Relaxed structures from a DFT study of N on O's site in amorphous InGaZnO4 (cooled at 270 K/ps)

They can include metastable forms and reference structures, such as a clean host or a free molecule. Learned potentials proposed many of the starting structures, and made any amorphous part.

A periodic cell (24 Ga, 24 In, 1 N, 95 O and 24 Zn atoms, charge +1), relaxed in r2SCAN:
168
Lattice="12.8664 0 0 0 12.8664 0 0 0 12.8664" pbc="T T T"
In 0.987 0.843 0
In 7.357 0.408 0.093
Zn 2.348 5.645 0.106
O 0.496 6.239 0.083
O 3.765 7.002 0.066
O 11.422 11.639 0.278
O 4.335 10.349 0.401
O 6.613 6.884 0.511
O 9.594 6.689 0.715
Zn 9.723 10.631 0.748
O 5.281 1.355 0.837
Ga 3.258 8.792 0.806
O 11.588 4.321 0.945
Zn 9.048 2.958 1.029
Zn 10.722 0.475 1.151
Zn 8.069 8.096 1.188
O 8.239 11.757 1.184
In 3.6 2.63 1.442
O 5.207 4.13 1.4
O 12.442 1.55 1.504
Ga 0.22 3.378 1.51
O 2.027 4.198 1.452
In 0.082 10.02 1.519
O 2.226 1.094 1.671
O 7.891 1.598 1.796
Ga 10.527 5.571 1.85
Zn 5.2 6.411 1.962
O 1.748 8.791 2.005
Zn 6.258 2.452 2.205
O 10.946 9.862 2.235
O 4.417 8.404 2.292
O 9.158 4.418 2.38
Zn 8.016 12.68 2.892
O 10.202 0.141 2.992
In 4.94 10.32 3.006
O 0.417 11.648 2.993
O 8.22 8.525 3.067
In 0.806 0.963 3.235
O 3.753 5.881 3.228
O 11.086 6.693 3.196
Ga 2.227 4.665 3.294
O 0.539 3.414 3.438
Zn 11.359 11.533 3.38
O 6.088 11.941 3.434
Ga 7.834 4.871 3.55
O 6.594 6.286 3.465
In 2.721 7.83 3.647
O 3.486 3.239 3.721
O 1.266 6.187 3.705
In 10.192 8.621 3.709
O 6.592 3.469 3.792
Zn 4.977 4.648 4.14
Ga 6.944 7.958 4.299
O 3.211 10.281 4.279
Ga 12.501 6.618 4.391
Zn 1.697 11.353 4.55
O 8.059 0.628 4.713
O 5.685 9.201 4.688
O 2.163 0.523 4.837
In 10.116 1.204 4.817
O 12.275 1.262 4.836
O 12.845 8.388 4.875
O 10.653 10.565 4.856
Zn 3.58 1.844 5.124
Ga 12.426 3.325 5.088
Zn 7.112 2.296 5.237
O 10.53 3.214 5.162
O 8.354 5.1 5.264
In 6.275 12.231 5.499
O 12.265 5.214 5.624
O 5.457 1.316 5.731
O 3.012 7.853 5.701
O 10.408 8.116 5.74
O 5.517 4.976 6.018
O 7.522 7.631 6.064
Ga 11.674 9.588 6.083
In 4.103 9.572 6.169
O 7.694 10.894 6.164
Zn 9.478 11.423 6.194
O 0.462 11.494 6.163
O 0.868 2.832 6.407
Zn 1.286 7.941 6.4
In 0.752 0.713 6.492
Ga 9.441 4.103 6.45
Ga 7.047 5.885 6.564
O 8.181 2.775 6.816
O 9.926 0.41 6.852
O 4.76 11.524 6.904
O 3.571 2.648 6.983
Ga 9.393 7.39 7.038
Ga 4.49 4.321 7.356
O 0.092 9.228 7.375
Ga 12.22 5.442 7.471
In 7.24 9.514 7.55
O 10.732 10.666 7.543
O 8.669 5.699 7.55
In 5.28 1.534 7.848
O 0.681 6.738 7.775
O 5.329 8.948 7.835
Ga 1.047 10.833 7.833
Ga 8.667 1.355 7.891
Ga 1.914 3.333 7.876
O 10.757 4.078 7.851
O 2.733 10 7.927
O 2.909 4.93 7.951
O 7.098 0.44 8.125
O 10.944 6.747 8.116
O 2.006 12.543 8.189
Zn 11.165 12.48 8.232
O 12.389 1.168 8.348
O 6.051 6.227 8.38
O 8.841 8.519 8.362
Ga 3.749 11.647 8.523
O 0.334 4.264 8.642
O 5.527 3.493 8.664
Ga 11.871 2.918 8.824
In 12.169 8.205 9.003
Ga 5.154 7.692 9.093
Zn 9.67 10.269 9.203
O 4.673 0.261 9.344
In 1.93 6.097 9.328
O 9.386 1.661 9.541
O 2.078 2.357 9.504
Ga 6.464 4.837 9.522
In 9.642 5.675 9.513
O 7.645 10.452 9.574
O 3.476 7.465 9.695
O 0.625 10.494 9.667
Zn 6.785 12.205 9.669
Zn 1.335 0.541 9.794
O 8.145 4.295 9.805
In 2.396 9.264 10.024
O 10.608 11.95 10.06
O 0.811 7.655 10.311
O 10.905 9.192 10.326
O 3.863 10.762 10.291
O 11.488 3.053 10.618
O 5.829 8.371 10.84
Zn 7.86 8.832 10.754
In 10.848 1.007 10.946
Zn 8.38 2.708 10.853
O 11.191 6.086 10.893
O 8.574 6.99 10.883
Ga 2.269 3.209 11.107
O 1.924 4.995 11.081
O 5.635 5.322 11.131
O 12.836 0.204 11.183
In 12.106 10.886 11.241
In 4.686 0.891 11.428
O 6.641 1.882 11.377
Zn 5.391 10.298 11.533
O 2.663 0.28 11.622
O 6.176 12.106 11.556
In 12.416 4.652 11.75
In 10.374 7.829 11.932
O 3.849 2.848 11.973
Ga 5.368 6.954 11.995
Ga 0.627 7.85 12.17
N 2.004 9.197 12.202
Zn 3.075 11.393 12.21
O 0.853 2.922 12.363
In 5.897 3.615 12.393
Zn 8.16 5.823 12.43
O 8.03 3.935 12.537
O 9.627 1.39 12.613
O 8.795 9.199 12.58
O 1.318 10.509 12.584
O 12.074 8.897 12.681

A periodic cell (24 Ga, 24 In, 1 N, 95 O and 24 Zn atoms, charge +1), relaxed in HSE06:
168
Lattice="12.8664 0 0 0 12.8664 0 0 0 12.8664" pbc="T T T"
Zn 2.427 5.581 0.032
O 3.788 7.029 0.105
In 7.178 0.341 0.182
O 11.43 11.587 0.269
O 4.268 10.352 0.359
O 6.601 6.912 0.532
O 9.566 6.677 0.729
Zn 9.709 10.64 0.748
Ga 3.225 8.809 0.795
O 5.242 1.21 0.879
Zn 9.022 2.929 1.011
O 11.594 4.357 0.996
Zn 10.769 0.474 1.145
Zn 8.082 8.092 1.213
O 8.213 11.751 1.195
In 3.603 2.571 1.43
O 5.2 3.995 1.396
O 12.483 1.625 1.478
O 2.029 4.17 1.453
In 0.049 9.993 1.495
O 2.208 1.088 1.641
Ga 0.22 3.448 1.593
O 7.865 1.573 1.782
Ga 10.481 5.575 1.882
Zn 5.207 6.573 2.007
O 1.733 8.806 2.01
Zn 6.25 2.434 2.211
O 4.389 8.468 2.308
O 10.941 9.857 2.253
O 9.134 4.404 2.384
Zn 8.048 12.685 2.904
O 10.24 0.151 2.989
O 0.415 11.648 2.973
O 8.244 8.514 3.099
In 4.936 10.33 3.08
In 0.799 0.947 3.205
O 3.772 5.904 3.207
O 11.086 6.686 3.211
Ga 2.267 4.676 3.277
Zn 11.366 11.517 3.388
O 0.551 3.442 3.471
O 6.608 6.295 3.481
O 6.095 11.93 3.476
Ga 7.83 4.862 3.569
In 2.701 7.839 3.639
O 3.499 3.256 3.725
O 1.278 6.185 3.683
In 10.213 8.614 3.725
O 6.601 3.463 3.805
Zn 4.994 4.661 4.127
Ga 6.97 7.96 4.33
O 3.222 10.312 4.315
Ga 12.516 6.601 4.389
Zn 1.693 11.37 4.537
O 8.092 0.623 4.719
O 5.691 9.18 4.708
O 2.151 0.546 4.813
In 10.138 1.206 4.816
O 12.289 1.267 4.818
O 12.832 8.366 4.884
O 10.655 10.556 4.866
Zn 3.587 1.851 5.117
O 10.541 3.209 5.148
Ga 12.433 3.33 5.1
Zn 7.122 2.28 5.244
O 8.371 5.101 5.274
In 6.274 12.23 5.529
O 12.28 5.217 5.634
O 5.467 1.307 5.748
O 2.998 7.881 5.675
O 10.402 8.119 5.754
O 5.532 4.992 6.02
O 7.543 7.623 6.084
Ga 11.657 9.579 6.099
In 4.107 9.568 6.185
O 7.688 10.91 6.208
Zn 9.476 11.427 6.194
O 0.463 11.51 6.162
O 0.846 2.825 6.433
Ga 9.46 4.092 6.447
Zn 1.28 7.94 6.401
In 0.756 0.715 6.474
Ga 7.062 5.88 6.574
O 8.198 2.774 6.818
O 9.923 0.418 6.853
O 4.75 11.521 6.903
O 3.584 2.66 6.968
Ga 9.401 7.382 7.049
Ga 4.488 4.335 7.339
O 0.081 9.235 7.379
Ga 12.228 5.446 7.485
O 10.725 10.668 7.547
O 8.684 5.692 7.558
In 7.269 9.514 7.576
O 10.795 4.065 7.817
O 0.68 6.74 7.774
O 5.362 8.959 7.828
Ga 1.048 10.841 7.819
Ga 8.656 1.352 7.893
In 5.269 1.548 7.855
Ga 1.928 3.352 7.855
O 2.893 4.959 7.866
O 2.724 10.008 7.909
O 7.079 0.456 8.132
O 10.947 6.739 8.149
Zn 11.156 12.489 8.228
O 1.993 12.551 8.175
O 12.394 1.171 8.34
O 6.055 6.239 8.393
O 8.861 8.514 8.37
Ga 3.73 11.658 8.508
O 5.511 3.512 8.659
O 0.354 4.282 8.673
Ga 11.906 2.925 8.806
In 12.168 8.209 8.998
Ga 5.155 7.71 9.085
Zn 9.698 10.257 9.223
O 4.645 0.277 9.326
In 1.961 6.105 9.307
O 2.104 2.373 9.467
Ga 6.451 4.846 9.528
In 9.6 5.704 9.529
O 9.315 1.609 9.571
O 3.458 7.527 9.613
O 7.674 10.449 9.583
O 0.623 10.511 9.656
Zn 6.818 12.206 9.676
Zn 1.32 0.573 9.772
O 8.13 4.298 9.811
In 2.368 9.271 10.016
O 10.621 11.96 10.059
O 0.798 7.634 10.28
O 3.811 10.779 10.273
O 10.948 9.198 10.365
O 11.441 3.039 10.577
O 5.81 8.37 10.842
Zn 7.838 8.849 10.796
In 10.818 1.015 10.938
Zn 8.33 2.696 10.857
O 11.115 6.047 10.937
O 8.554 7.005 10.9
Ga 2.356 3.267 11.035
O 2.45 5.053 10.989
O 12.816 0.248 11.189
O 5.682 5.331 11.163
In 12.122 10.93 11.221
In 4.659 0.853 11.403
O 6.616 1.847 11.431
Zn 5.311 10.291 11.516
O 6.136 12.081 11.532
O 2.632 0.28 11.606
In 12.27 4.578 11.79
In 10.356 7.822 11.949
O 3.866 2.773 11.985
Ga 5.365 6.962 12.01
Ga 0.611 7.782 12.137
O 0.892 3.033 12.227
N 1.955 9.161 12.185
Zn 2.986 11.392 12.205
In 5.879 3.601 12.375
Zn 8.132 5.821 12.441
O 7.999 3.93 12.539
O 1.261 10.438 12.548
O 8.796 9.194 12.597
O 9.74 1.445 12.654
In 0.999 0.987 12.804
O 0.572 6.1 12.758
O 12.065 8.743 12.77

A periodic cell (24 Ga, 24 In, 96 O and 24 Zn atoms), relaxed in r2SCAN:
168
Lattice="12.8664 0 0 0 12.8664 0 0 0 12.8664" pbc="T T T"
In 0.937 0.627 0.034
In 7.302 0.455 0.117
Zn 2.346 5.633 0.115
O 0.524 6.305 0.067
O 0.887 11.343 0.074
O 3.878 6.871 0.159
O 4.255 10.328 0.391
O 6.669 6.888 0.503
Zn 9.602 10.756 0.646
O 9.67 6.714 0.692
Ga 3.357 8.697 0.786
O 5.275 1.336 0.863
O 11.639 4.335 0.949
Zn 8.969 3.031 1.062
Zn 10.609 0.625 1.153
Zn 8.1 8.1 1.182
O 8.067 11.753 1.226
In 3.579 2.614 1.435
O 5.191 4.117 1.393
O 12.396 1.498 1.522
Ga 0.248 3.294 1.458
O 2.034 4.197 1.451
In 0.214 10.04 1.568
O 2.184 1.137 1.689
O 7.874 1.63 1.843
Ga 10.586 5.593 1.842
Zn 5.205 6.341 1.939
O 1.806 8.709 1.907
O 10.996 9.974 2.111
Zn 6.228 2.48 2.217
O 4.466 8.388 2.313
O 9.19 4.473 2.395
Zn 7.945 12.7 2.913
O 10.149 0.168 2.983
In 4.928 10.318 3.017
O 8.265 8.538 3.056
O 0.418 11.639 3.093
O 3.753 5.862 3.24
O 11.142 6.755 3.162
In 0.806 0.949 3.254
Ga 2.21 4.647 3.295
Zn 11.344 11.588 3.327
O 0.542 3.396 3.421
O 6.615 6.301 3.446
O 6.022 11.962 3.474
Ga 7.844 4.889 3.558
In 2.745 7.807 3.647
In 10.256 8.695 3.633
O 3.485 3.233 3.744
O 1.269 6.186 3.709
O 6.594 3.491 3.805
Zn 4.961 4.64 4.17
Ga 6.977 7.967 4.281
O 3.183 10.222 4.274
Ga 12.513 6.645 4.41
Zn 1.703 11.337 4.618
O 8.035 0.635 4.725
O 5.708 9.197 4.684
In 10.1 1.215 4.82
O 12.266 1.259 4.841
O 10.682 10.554 4.796
O 2.167 0.502 4.868
O 0.042 8.414 4.88
Zn 3.574 1.838 5.146
Ga 12.437 3.321 5.077
O 10.535 3.22 5.164
Zn 7.105 2.31 5.255
O 8.353 5.08 5.278
In 6.281 12.234 5.532
O 12.267 5.218 5.616
O 3.034 7.811 5.705
O 10.454 8.104 5.678
O 5.459 1.319 5.754
O 5.519 4.98 6.037
O 7.551 7.622 6.046
Ga 11.709 9.598 6.074
O 7.703 10.871 6.139
In 4.127 9.53 6.164
Zn 9.489 11.395 6.153
O 0.447 11.481 6.205
O 0.917 2.848 6.365
Zn 1.319 7.937 6.437
In 0.745 0.719 6.502
Ga 9.451 4.094 6.471
Ga 7.062 5.885 6.576
O 9.906 0.388 6.824
O 8.194 2.761 6.834
O 4.772 11.483 6.9
O 3.583 2.621 7.012
Ga 9.434 7.388 6.987
Ga 4.498 4.296 7.37
O 0.101 9.207 7.413
Ga 12.237 5.405 7.47
O 8.697 5.701 7.549
O 10.755 10.652 7.472
In 7.267 9.505 7.552
O 0.702 6.701 7.787
O 5.36 8.902 7.827
Ga 8.675 1.328 7.906
In 5.29 1.516 7.876
Ga 1.91 3.302 7.889
O 10.768 4.065 7.862
O 2.732 9.965 7.875
Ga 1.047 10.824 7.873
O 2.916 4.896 7.963
O 7.103 0.404 8.114
O 10.967 6.731 8.085
O 2.031 12.524 8.187
Zn 11.187 12.491 8.177
O 12.371 1.197 8.254
O 8.903 8.529 8.31
O 6.124 6.205 8.389
Ga 3.759 11.616 8.514
O 5.57 3.479 8.656
O 0.333 4.226 8.654
Ga 11.84 2.884 8.88
In 12.174 8.159 9.023
Ga 5.203 7.653 9.098
Zn 9.72 10.258 9.175
O 4.689 0.216 9.345
In 1.927 6.035 9.351
O 2.096 2.336 9.518
Ga 6.526 4.801 9.523
In 9.672 5.689 9.513
O 9.394 1.623 9.552
O 3.515 7.375 9.644
O 7.665 10.431 9.559
O 0.721 10.494 9.734
Zn 6.783 12.178 9.677
Zn 1.432 0.489 9.84
O 8.205 4.275 9.85
In 2.457 9.177 9.937
O 10.641 11.904 9.941
O 3.857 10.695 10.244
O 0.867 7.67 10.297
O 10.946 9.197 10.328
O 11.435 3.056 10.657
O 5.834 8.351 10.843
Zn 7.864 8.851 10.775
Zn 8.433 2.689 10.937
O 11.25 6.133 10.867
O 8.621 7.017 10.876
In 10.776 0.883 11.02
O 12.805 0.298 11.067
O 1.874 4.935 11.108
O 5.634 5.301 11.096
Ga 2.211 3.132 11.158
In 12.156 10.97 11.278
O 6.602 1.878 11.369
In 4.638 0.805 11.46
O 2.661 0.162 11.596
Zn 5.298 10.335 11.563
O 6.175 12.09 11.559
In 12.418 4.649 11.754
In 10.45 7.883 11.94
O 3.814 2.797 11.996
Ga 5.426 6.921 11.99
O 2.271 8.977 12.096
Ga 0.739 7.909 12.154
Zn 2.72 11.146 12.236
O 0.817 2.84 12.411
In 5.851 3.6 12.365
Zn 8.206 5.854 12.415
O 9.463 1.554 12.556
O 7.95 3.996 12.58
O 12.219 9.019 12.632
O 8.813 9.205 12.575
O 10.908 11.992 12.753

A periodic cell (24 Ga, 24 In, 96 O and 24 Zn atoms), relaxed in HSE06:
168
Lattice="12.8664 0 0 0 12.8664 0 0 0 12.8664" pbc="T T T"
In 0.934 0.632 0.032
O 0.533 6.304 0.038
In 7.236 0.44 0.142
Zn 2.349 5.632 0.102
O 0.873 11.349 0.076
O 3.879 6.89 0.158
O 4.234 10.32 0.361
O 6.665 6.897 0.506
Zn 9.592 10.758 0.626
O 9.678 6.706 0.687
Ga 3.341 8.709 0.778
O 5.243 1.287 0.86
O 11.661 4.346 0.952
Zn 10.617 0.615 1.147
Zn 8.954 3.026 1.051
Zn 8.122 8.087 1.191
O 8.068 11.767 1.217
In 3.572 2.595 1.402
O 5.18 4.057 1.381
O 2.045 4.19 1.444
O 12.407 1.499 1.515
Ga 0.258 3.293 1.457
In 0.212 10.044 1.558
O 2.169 1.149 1.683
O 7.85 1.625 1.824
Ga 10.585 5.584 1.84
O 1.806 8.729 1.918
Zn 5.22 6.414 1.96
O 11.021 9.953 2.13
Zn 6.216 2.484 2.211
O 4.452 8.415 2.314
O 9.189 4.47 2.393
Zn 7.96 12.704 2.913
O 10.167 0.17 2.992
O 8.292 8.524 3.071
In 4.929 10.308 3.07
O 0.423 11.645 3.088
In 0.8 0.949 3.247
O 3.769 5.869 3.224
O 11.145 6.738 3.162
Ga 2.23 4.639 3.279
Zn 11.35 11.573 3.338
O 0.548 3.394 3.414
O 6.638 6.303 3.449
O 6.03 11.938 3.496
Ga 7.854 4.881 3.569
In 2.747 7.792 3.633
In 10.28 8.679 3.639
O 1.287 6.176 3.7
O 3.492 3.245 3.752
O 6.605 3.489 3.809
Zn 4.97 4.64 4.167
Ga 7.004 7.96 4.296
O 3.204 10.257 4.304
Ga 12.526 6.618 4.393
Zn 1.71 11.363 4.616
O 8.048 0.633 4.724
O 5.713 9.167 4.692
In 10.108 1.217 4.822
O 12.271 1.264 4.834
O 10.678 10.54 4.803
O 2.157 0.524 4.86
O 0.004 8.38 4.892
Ga 12.45 3.313 5.072
Zn 3.568 1.852 5.155
O 10.546 3.211 5.166
Zn 7.106 2.297 5.259
O 8.363 5.076 5.287
In 6.272 12.233 5.54
O 12.282 5.208 5.61
O 3.014 7.836 5.677
O 10.418 8.109 5.69
O 5.463 1.307 5.776
O 5.521 4.986 6.043
O 7.554 7.607 6.056
Ga 11.667 9.573 6.091
Zn 9.478 11.395 6.147
In 4.128 9.521 6.172
O 7.684 10.891 6.18
O 0.46 11.506 6.219
O 0.927 2.838 6.365
Zn 1.301 7.944 6.426
In 0.74 0.724 6.495
Ga 9.461 4.086 6.47
Ga 7.067 5.876 6.581
O 9.896 0.39 6.819
O 8.206 2.758 6.832
O 4.775 11.467 6.907
O 3.599 2.634 7.02
Ga 9.417 7.384 7.004
Ga 4.508 4.304 7.379
O 0.081 9.22 7.409
Ga 12.238 5.414 7.462
O 10.734 10.653 7.473
O 8.696 5.696 7.559
In 7.263 9.514 7.572
O 0.7 6.708 7.782
O 5.37 8.886 7.818
Ga 8.678 1.335 7.911
In 5.293 1.525 7.889
Ga 1.92 3.308 7.883
O 10.778 4.07 7.853
O 2.722 9.957 7.869
Ga 1.05 10.827 7.871
O 2.926 4.897 7.973
O 7.102 0.433 8.145
O 10.966 6.733 8.094
O 12.365 1.203 8.236
O 2.034 12.518 8.196
Zn 11.172 12.498 8.175
O 8.883 8.527 8.317
O 6.114 6.197 8.396
Ga 3.753 11.621 8.508
O 0.342 4.234 8.628
O 5.584 3.484 8.654
Ga 11.863 2.895 8.863
In 12.173 8.166 9.014
Ga 5.193 7.649 9.095
Zn 9.726 10.263 9.183
O 4.674 0.231 9.341
In 1.926 6.044 9.338
O 2.081 2.345 9.513
Ga 6.532 4.804 9.529
In 9.674 5.69 9.517
O 9.391 1.619 9.56
O 3.499 7.393 9.624
O 7.671 10.432 9.567
O 0.713 10.496 9.731
Zn 6.8 12.185 9.688
Zn 1.44 0.492 9.844
O 8.209 4.287 9.873
In 2.445 9.185 9.932
O 10.653 11.917 9.949
O 3.848 10.692 10.22
O 0.859 7.674 10.277
O 10.948 9.187 10.323
O 11.468 3.058 10.638
O 5.831 8.336 10.834
Zn 7.863 8.838 10.777
Zn 8.426 2.68 10.947
O 11.234 6.115 10.883
O 8.63 7.012 10.878
In 10.788 0.904 11.013
O 12.804 0.307 11.075
Ga 2.209 3.141 11.148
O 1.884 4.94 11.087
O 5.639 5.301 11.104
In 12.154 10.981 11.274
O 6.597 1.871 11.399
In 4.628 0.803 11.451
Zn 5.272 10.339 11.548
O 2.659 0.164 11.604
O 6.155 12.093 11.553
In 12.415 4.647 11.76
In 10.45 7.877 11.934
O 3.815 2.79 11.976
Ga 5.426 6.921 11.994
Ga 0.724 7.909 12.13
O 2.251 8.971 12.087
Zn 2.703 11.15 12.244
O 0.826 2.852 12.408
In 5.845 3.6 12.355
Zn 8.207 5.852 12.417
O 9.509 1.575 12.56
O 7.928 3.998 12.586
O 12.212 9.013 12.626
O 8.821 9.191 12.577
O 10.914 11.974 12.755

A periodic cell (24 Ga, 24 In, 1 N, 95 O and 24 Zn atoms, net moment 1 μB), relaxed in r2SCAN:
168
Lattice="12.8664 0 0 0 12.8664 0 0 0 12.8664" pbc="T T T"
In 0.948 0.604 0.042
In 7.306 0.457 0.118
Zn 2.326 5.637 0.12
O 0.494 6.292 0.069
O 0.918 11.279 0.056
O 3.859 6.871 0.158
O 6.656 6.884 0.507
O 4.301 10.372 0.476
O 9.655 6.708 0.694
Zn 9.605 10.747 0.653
Ga 3.356 8.72 0.835
O 5.276 1.347 0.863
O 11.623 4.319 0.951
Zn 8.972 3.03 1.062
Zn 10.609 0.616 1.158
Zn 8.088 8.096 1.184
O 8.078 11.759 1.224
In 3.574 2.612 1.435
O 5.186 4.122 1.395
O 12.401 1.484 1.518
Ga 0.241 3.286 1.452
O 2.025 4.194 1.452
In 0.197 10.022 1.585
O 2.186 1.124 1.693
O 7.873 1.633 1.844
Ga 10.577 5.589 1.841
Zn 5.198 6.329 1.943
O 1.803 8.739 1.977
O 10.986 9.969 2.125
Zn 6.226 2.48 2.221
O 4.466 8.372 2.331
O 9.181 4.472 2.399
Zn 7.944 12.703 2.914
O 10.147 0.169 2.989
In 4.922 10.34 2.987
O 8.256 8.536 3.056
O 0.41 11.645 3.085
O 3.747 5.853 3.247
O 11.137 6.751 3.158
In 0.801 0.956 3.258
Ga 2.202 4.64 3.297
Zn 11.339 11.588 3.337
O 0.533 3.39 3.42
O 6.606 6.303 3.451
O 6.027 11.975 3.468
Ga 7.836 4.893 3.562
In 10.244 8.689 3.637
O 3.479 3.227 3.742
O 1.267 6.178 3.724
In 2.749 7.795 3.666
O 6.588 3.492 3.808
Zn 4.955 4.634 4.176
Ga 6.962 7.975 4.279
O 3.198 10.253 4.278
Ga 12.505 6.64 4.409
Zn 1.703 11.346 4.606
O 8.034 0.639 4.729
O 5.706 9.22 4.671
In 10.096 1.215 4.826
O 12.261 1.264 4.846
O 10.673 10.553 4.803
O 2.163 0.512 4.869
O 0.03 8.408 4.88
Ga 12.428 3.323 5.079
Zn 3.572 1.84 5.151
O 10.526 3.221 5.169
Zn 7.103 2.312 5.257
O 8.343 5.084 5.283
In 6.278 12.236 5.524
O 12.252 5.217 5.617
O 3.037 7.826 5.718
O 10.444 8.1 5.679
O 5.457 1.323 5.757
O 5.507 4.986 6.041
O 7.537 7.628 6.045
Ga 11.701 9.592 6.071
In 4.129 9.551 6.157
O 7.7 10.88 6.15
Zn 9.487 11.396 6.163
O 0.445 11.492 6.194
O 0.908 2.854 6.372
Zn 1.314 7.936 6.433
In 0.743 0.727 6.504
Ga 9.441 4.096 6.473
Ga 7.048 5.893 6.578
O 9.905 0.388 6.831
O 8.187 2.761 6.838
O 4.776 11.496 6.905
O 3.577 2.63 7.015
Ga 9.422 7.389 6.989
Ga 4.489 4.304 7.376
O 0.103 9.212 7.4
Ga 12.228 5.409 7.471
O 10.756 10.65 7.48
O 8.682 5.707 7.553
In 7.257 9.507 7.554
O 0.695 6.703 7.778
O 5.349 8.911 7.827
Ga 8.675 1.332 7.912
In 5.294 1.527 7.877
Ga 1.903 3.307 7.896
O 10.757 4.07 7.866
O 2.729 9.983 7.878
Ga 1.043 10.836 7.857
O 2.909 4.9 7.98
O 7.103 0.413 8.131
O 10.958 6.736 8.086
O 2.029 12.533 8.187
Zn 11.183 12.489 8.185
O 12.369 1.194 8.266
O 8.895 8.533 8.309
O 6.105 6.218 8.396
Ga 3.764 11.631 8.515
O 5.564 3.488 8.66
O 0.323 4.229 8.656
Ga 11.831 2.887 8.878
In 12.165 8.175 9.01
Ga 5.184 7.67 9.107
Zn 9.708 10.261 9.178
O 4.681 0.238 9.348
In 1.913 6.047 9.355
O 2.084 2.336 9.525
Ga 6.514 4.814 9.527
In 9.658 5.695 9.513
O 9.405 1.639 9.551
O 7.659 10.432 9.564
O 3.493 7.4 9.657
O 0.688 10.505 9.709
Zn 6.78 12.179 9.683
Zn 1.415 0.493 9.836
O 8.192 4.282 9.851
In 2.436 9.215 9.93
O 10.628 11.911 9.953
O 3.887 10.707 10.238
O 0.839 7.663 10.291
O 10.935 9.196 10.328
O 11.443 3.046 10.661
Zn 7.849 8.855 10.783
Zn 8.427 2.692 10.931
O 11.225 6.12 10.876
O 8.603 7.021 10.877
O 5.819 8.358 10.856
In 10.785 0.893 11.023
O 12.81 0.279 11.084
O 1.862 4.937 11.111
O 5.624 5.303 11.103
Ga 2.204 3.137 11.162
In 12.141 10.954 11.274
O 6.603 1.881 11.371
In 4.64 0.811 11.459
O 2.671 0.141 11.613
Zn 5.298 10.342 11.598
O 6.177 12.095 11.564
In 12.406 4.645 11.756
In 10.433 7.875 11.939
O 3.809 2.795 11.996
Ga 5.41 6.923 11.997
N 2.28 8.998 12.122
Ga 0.716 7.9 12.157
Zn 2.76 11.135 12.232
O 0.816 2.827 12.415
In 5.849 3.6 12.369
Zn 8.193 5.851 12.414
O 9.47 1.541 12.562
O 7.952 3.991 12.579
O 12.188 9.005 12.645
O 8.802 9.204 12.58
O 10.938 11.969 12.78
